Relaxed structures from a DFT study of HfI4 adsorbed on Si(100)-(2×1), with one OH and one H on each dimer, and every OH on the same side of the row

They can include metastable forms and reference structures, such as a clean host or a free molecule. Learned potentials proposed many of the starting structures, and made any amorphous part.

A slab (H24HfI4O4Si56), relaxed in r2SCAN+rVV10 with the first 32 atoms held:
89
Lattice="10.8715 0 0 0 10.8715 0 0 0 32" pbc="T T F"
H 0.806 0.806 5.006
H 6.239 0.804 5
H 1.912 1.912 5.006
H 7.35 1.914 5
H 3.524 3.524 5.006
H 8.957 3.522 5
H 4.63 4.63 5.006
H 10.068 4.632 5
H 0.804 6.239 5
H 6.242 6.242 5.006
H 7.348 7.348 5.006
H 1.914 7.35 5
H 3.522 8.957 5
H 8.959 8.959 5.006
H 4.632 10.068 5
H 10.066 10.066 5.006
Si 0 0 5.928
Si 5.436 0 5.928
Si 2.718 2.718 5.928
Si 8.154 2.718 5.928
Si 0 5.436 5.928
Si 5.436 5.436 5.928
Si 2.718 8.154 5.928
Si 8.154 8.154 5.928
Si 4.077 1.359 7.287
Si 9.513 1.359 7.287
Si 1.359 4.077 7.287
Si 6.795 4.077 7.287
Si 4.077 6.795 7.287
Si 9.513 6.795 7.287
Si 1.359 9.513 7.287
Si 6.795 9.513 7.287
Si 8.139 0.024 8.648
Si 5.472 2.7 8.643
Si 10.844 2.738 8.642
Si 8.168 5.404 8.642
Si 2.695 5.465 8.643
Si 5.411 8.173 8.642
Si 2.729 10.841 8.64
Si 0.024 8.149 8.65
Si 1.331 1.335 9.917
Si 4.093 4.092 9.908
Si 6.782 6.78 9.917
Si 9.526 9.536 9.946
Si 6.819 1.371 10.086
Si 9.502 4.064 10.081
Si 1.362 6.808 10.081
Si 4.067 9.506 10.074
Si 2.754 2.671 11.162
Si 8.183 8.114 11.201
Si 10.855 0.032 11.326
Si 5.427 5.44 11.275
Si 10.861 5.436 11.446
Si 5.449 10.865 11.435
Si 8.174 2.714 11.53
Si 2.712 8.163 11.501
Si 1.452 3.972 12.583
Si 6.876 9.412 12.625
Si 4.029 1.417 12.678
Si 9.449 6.85 12.726
Si 6.734 4.157 12.75
Si 4.135 6.744 12.78
Si 1.288 9.589 12.773
Si 9.565 1.305 12.893
Si 4.929 3.205 13.91
Si 3.191 4.871 13.867
Si 5.956 7.695 13.948
Si 2.287 0.498 13.958
Si 0.616 2.246 13.952
Si 7.646 5.96 13.954
Si 10.361 8.634 13.96
Si 8.585 10.283 13.976
H 2.762 0.17 15.329
H 5.202 2.824 15.326
H 10.719 8.206 15.34
O 2.431 5.01 15.362
H 8.01 5.612 15.356
O 7.808 10.425 15.439
O 0.495 3.059 15.515
H 1.067 3.874 15.506
O 5.547 8.224 15.46
H 6.127 8.921 15.8
H 2.775 5.57 16.065
H 8.353 10.736 16.178
I 10.852 0.179 16.977
I 7.68 2.774 17.219
Hf 10.347 2.911 17.42
I 10.593 5.664 17.391
I 0.287 2.709 19.979

A slab (H24HfI4O4Si56), relaxed in r2SCAN+rVV10 with the first 32 atoms held:
89
Lattice="10.8715 0 0 0 10.8715 0 0 0 32" pbc="T T F"
H 0.806 0.806 5.006
H 6.239 0.804 5
H 1.912 1.912 5.006
H 7.35 1.914 5
H 3.524 3.524 5.006
H 8.957 3.522 5
H 4.63 4.63 5.006
H 10.068 4.632 5
H 0.804 6.239 5
H 6.242 6.242 5.006
H 7.348 7.348 5.006
H 1.914 7.35 5
H 3.522 8.957 5
H 8.959 8.959 5.006
H 4.632 10.068 5
H 10.066 10.066 5.006
Si 0 0 5.928
Si 5.436 0 5.928
Si 2.718 2.718 5.928
Si 8.154 2.718 5.928
Si 0 5.436 5.928
Si 5.436 5.436 5.928
Si 2.718 8.154 5.928
Si 8.154 8.154 5.928
Si 4.077 1.359 7.287
Si 9.513 1.359 7.287
Si 1.359 4.077 7.287
Si 6.795 4.077 7.287
Si 4.077 6.795 7.287
Si 9.513 6.795 7.287
Si 1.359 9.513 7.287
Si 6.795 9.513 7.287
Si 8.134 0.029 8.647
Si 5.473 2.701 8.642
Si 10.845 2.737 8.645
Si 8.166 5.403 8.643
Si 2.698 5.462 8.642
Si 0.024 8.15 8.646
Si 5.41 8.174 8.643
Si 2.73 10.84 8.643
Si 1.334 1.334 9.922
Si 4.099 4.091 9.912
Si 6.778 6.777 9.918
Si 9.524 9.539 9.935
Si 6.814 1.376 10.09
Si 9.495 4.059 10.082
Si 1.363 6.809 10.071
Si 4.071 9.508 10.078
Si 2.765 2.667 11.167
Si 8.182 8.119 11.187
Si 10.844 0.032 11.322
Si 5.425 5.442 11.286
Si 5.449 0 11.445
Si 10.857 5.441 11.43
Si 8.163 2.717 11.543
Si 2.715 8.156 11.495
Si 1.456 3.986 12.561
Si 6.885 9.415 12.617
Si 4.03 1.419 12.706
Si 9.447 6.854 12.708
Si 6.729 4.164 12.771
Si 4.13 6.746 12.793
Si 1.285 9.581 12.751
Si 9.552 1.302 12.899
Si 2.26 0.488 13.945
Si 0.616 2.255 13.905
Si 4.926 3.212 13.942
Si 3.175 4.871 13.882
Si 7.646 5.986 13.949
Si 5.953 7.711 13.944
Si 10.374 8.623 13.949
Si 8.596 10.267 13.98
H 2.641 0.166 15.35
H 10.734 8.189 15.329
H 5.224 2.844 15.356
O 2.387 5.018 15.373
H 8.031 5.693 15.357
O 0.597 3.006 15.493
H 1.276 3.75 15.506
O 5.557 8.245 15.456
O 7.848 10.355 15.46
H 6.152 8.925 15.8
H 8.168 0.141 16.095
H 2.925 5.026 16.176
I 8.359 2.748 16.389
Hf 0.053 2.373 17.477
I 10.852 10.574 17.672
I 2.77 2.739 17.96
I 10.209 3.567 19.782
